Relaxed surfaces of SnS (Cmcm)

Miller indices refer to the conventional cell with roughly a = 4.1 Å, b = 11.8 Å, c = 4.1 Å. A slab's termination, or an adsorbate's site, needn't be the most stable one. Unless it was free, the lattice is the bulk crystal's, which may come from another functional.

A (010) slab (6 S and 6 Sn atoms), relaxed in r2SCAN+rVV10 with the first 4 atoms held:
12
Lattice="4.0629 0 0 0 4.0622 0 0 0 28.7354" pbc="T T F"
Sn 3.047 2.031 12.923
S 1.016 0 13.238
S 3.047 2.031 15.497
Sn 1.016 0 15.813
Sn 3.047 0 7.118
S 1.016 2.031 7.466
S 3.047 0 9.679
Sn 1.016 2.031 10.027
Sn 3.047 0 18.709
S 1.016 2.031 19.056
S 3.047 0 21.269
Sn 1.016 2.031 21.617

A (111) slab (12 S and 12 Sn atoms), relaxed in r2SCAN+rVV10 with the first 8 atoms held:
24
Lattice="5.7453 0 0 1.4361 5.9584 0 0 0 28.9163" pbc="T T F"
Sn 0.718 1.231 12.716
S 3.591 1.537 12.792
S 6.464 3.729 13.336
Sn 3.591 4.035 13.412
Sn 3.591 0.538 15.504
S 0.719 0.845 15.58
S 3.591 3.037 16.124
Sn 6.464 3.343 16.2
Sn 6.348 2.691 7.233
S 3.706 2.952 7.257
S 6.585 5.189 7.829
Sn 3.481 5.374 7.975
Sn 3.532 1.942 9.751
S 0.794 2.247 9.878
S 3.657 4.443 10.488
Sn 6.402 4.817 10.526
S 3.525 0.13 18.429
Sn 2.217 5.715 18.39
S 0.643 2.327 19.038
Sn 3.65 2.632 19.165
Sn 5.138 5.158 20.942
S 2.034 5.343 21.087
S 3.476 1.622 21.66
Sn 0.834 1.883 21.684
